Relaxed surfaces of VDyO4 (I41/a)

Miller indices refer to the conventional cell with roughly a = 5.0 Å, c = 11.2 Å. A slab's termination, or an adsorbate's site, needn't be the most stable one. Unless it was free, the lattice is the bulk crystal's, which may come from another functional.

A (001) slab (4 Dy, 16 O and 4 V atoms), relaxed in r2SCAN:
24
Lattice="5.0201 0 0 0 5.0201 0 0 0 25.5247" pbc="T T F"
O 0.852 0.096 7.687
O 4.168 2.414 7.687
V 0 1.255 8.573
Dy 2.51 3.765 8.661
O 3.734 0.433 9.458
O 1.286 2.077 9.458
O 3.74 2.999 10.479
O 1.28 4.531 10.479
Dy 2.51 1.255 11.345
V 0 3.765 11.357
O 4.292 0.009 12.26
O 0.728 2.501 12.26
O 1.782 0.009 13.265
O 3.238 2.501 13.265
Dy 0 1.255 14.179
V 2.51 3.765 14.168
O 1.23 2.999 15.045
O 3.79 4.531 15.045
O 1.224 0.433 16.067
O 3.796 2.077 16.067
Dy 0 3.765 16.863
V 2.51 1.255 16.951
O 3.362 0.096 17.838
O 1.658 2.414 17.838

A (114) slab (10 Dy, 40 O and 10 V atoms), relaxed in r2SCAN:
60
Lattice="7.0995 0 0 3.5497 9.0358 0 0 0 28.3879" pbc="T T F"
O 7.668 7.729 7.979
V 6.544 7.658 9.227
Dy 9.651 7.905 9.307
O 4.919 8.517 9.27
O 3.184 1.672 9.365
O 6.275 6.048 9.581
O 6.088 1.117 9.665
O 2.776 5.724 9.833
Dy 1.145 1.562 10.322
V 4.577 1.92 10.287
O 4.883 3.553 10.27
O 7.722 8.18 10.41
O 2.108 3.39 11.402
V 2.555 5.069 11.369
Dy 6.071 4.999 11.553
O 10.176 7.94 11.555
O 4.128 1.399 11.906
O 6.681 2.741 12.037
O 8.259 5.877 11.973
O 5.816 7.262 12.107
O 1.383 0.729 12.33
O 3.973 5.258 12.377
V 4.436 8.114 12.586
Dy 7.992 8.17 12.597
V 6.257 2.224 13.603
Dy 2.722 2.299 13.552
O 5.908 0.536 13.763
O 6.502 5.119 13.863
O 4.834 3.101 14.072
O 3.065 0.069 14.237
O 4.035 7.515 14.151
O 2.265 4.483 14.316
O 7.697 2.465 14.524
O 8.291 7.048 14.625
Dy 4.377 5.285 14.836
V 7.942 5.36 14.785
Dy 9.757 8.45 15.79
V 6.213 8.506 15.801
O 3.126 2.326 16.01
O 5.717 6.855 16.058
O 1.283 0.322 16.281
O 5.94 1.707 16.415
O 7.518 4.843 16.351
O 2.971 6.185 16.482
Dy 1.028 2.585 16.835
O 7.573 8.68 16.833
V 4.544 2.515 17.019
O 4.991 4.194 16.986
O 10.026 8.44 17.978
O 2.216 4.031 18.118
V 2.522 5.664 18.101
Dy 5.954 6.022 18.066
O 4.324 1.86 18.554
O 8.111 6.467 18.723
O 0.825 1.536 18.807
O 3.915 5.912 19.023
O 5.73 8.102 19.118
Dy 8.098 8.715 19.081
V 4.106 8.962 19.161
O 10.081 8.891 20.409

A (213) slab (12 Dy, 48 O and 12 V atoms), relaxed in r2SCAN:
72
Lattice="6.6214 0 0 1.903 11.0628 0 0 0 27.7651" pbc="T T F"
O 7.891 7.672 6.667
O 6.851 9.983 7.867
V 7.739 8.47 8.029
O 6.1 3.704 8.695
O 2.666 9.1 8.654
O 2.061 0.485 9.046
Dy 4.952 9.51 9.007
O 4.583 1.5 9.149
O 6.553 7.723 9.153
Dy 6.388 0.124 9.36
O 2.61 3.376 9.377
V 3.059 1.792 9.738
V 6.339 3.518 10.25
O 6.375 10.344 10.581
O 6.928 1.887 10.659
O 7.327 4.916 10.76
Dy 2.916 5 10.883
O 4.584 8.359 10.926
O 4.83 3.794 11.122
O 2.145 7.219 11.05
Dy 6.472 6.948 11.258
O 2.561 10.152 11.257
O 3.042 1.677 11.507
V 3.05 8.548 11.689
O 4.483 6.161 12.338
V 6.399 10.28 12.286
Dy 1.193 0.97 12.631
O 7.013 8.688 12.615
O 5.476 0.544 12.769
O 2.661 4.165 12.906
O 4.866 10.453 13.025
Dy 4.478 2.64 13.093
O 6.818 3.038 13.135
O 7.242 5.937 13.296
O 3.055 8.474 13.397
V 1.135 4.353 13.714
V 4.496 6.069 14.051
O 2.576 1.947 14.369
O 5.01 4.485 14.469
O 5.434 7.383 14.63
Dy 7.774 7.782 14.672
O 2.668 11.031 14.74
O 2.97 6.256 14.859
O 6.777 9.877 14.996
Dy 4.438 9.452 15.134
O 5.24 1.733 15.151
O 1.148 4.26 15.427
V 5.853 0.141 15.479
V 2.581 1.873 16.076
O 2.589 8.745 16.259
O 3.07 0.27 16.508
Dy 5.78 3.474 16.507
O 7.423 6.628 16.644
O 3.486 3.203 16.715
O 1.047 2.062 16.839
Dy 2.715 5.421 16.882
O 4.925 5.506 17.005
O 5.325 8.535 17.106
O 5.877 0.078 17.184
V 5.913 6.903 17.515
V 2.572 8.629 18.027
O 3.021 7.046 18.388
Dy 5.864 10.298 18.405
O 5.7 2.698 18.613
O 7.67 8.921 18.616
O 3.57 9.936 18.719
Dy 0.679 0.912 18.758
O 2.965 1.322 19.111
O 6.153 6.717 19.07
V 4.513 1.951 19.736
O 5.402 0.439 19.898
O 4.362 2.75 21.098

A (112) slab (8 Dy, 32 O and 8 V atoms), relaxed in r2SCAN:
48
Lattice="6.6214 0 0 0 7.0995 0 0 0 27.6855" pbc="T T F"
O 1.386 0.673 7.747
O 4.574 0.488 8.53
O 6.536 5.626 8.7
O 3.997 4.718 8.974
V 1.639 0.947 9.29
V 5.028 6.139 9.27
O 2.603 2.445 9.356
Dy 4.824 2.562 9.476
Dy 1.733 4.574 9.508
O 0.126 1.415 10.045
O 2.264 6.6 10.142
O 6.361 3.976 10.7
O 5.009 6.521 10.993
O 4.543 2.235 11.646
O 2.545 4.106 11.561
O 2.09 1.267 12.172
Dy 6.404 0.863 12.288
Dy 3.114 6.243 12.314
V 3.039 2.669 12.382
V 6.361 4.428 12.357
O 0.736 5.835 12.476
O 4.84 4.797 13.083
O 0.309 3.018 13.171
O 4.495 0.523 13.632
O 3.039 3.027 14.053
O 0.604 0.531 14.515
O 2.694 5.852 14.602
O 0.177 4.814 15.21
V 4.495 0.88 15.303
V 1.173 6.221 15.329
Dy 1.13 2.687 15.397
Dy 4.42 4.406 15.371
O 5.444 2.283 15.513
O 2.991 1.314 16.039
O 4.989 6.543 16.125
O 2.525 4.128 16.692
O 1.173 6.673 16.986
O 5.27 4.049 17.543
O 0.787 2.135 17.64
Dy 2.71 0.987 18.209
Dy 5.801 6.076 18.177
O 4.931 1.105 18.329
V 5.895 2.603 18.395
V 2.506 4.51 18.415
O 3.537 5.932 18.712
O 0.998 5.024 18.985
O 2.96 3.062 19.156
O 6.148 2.876 19.938
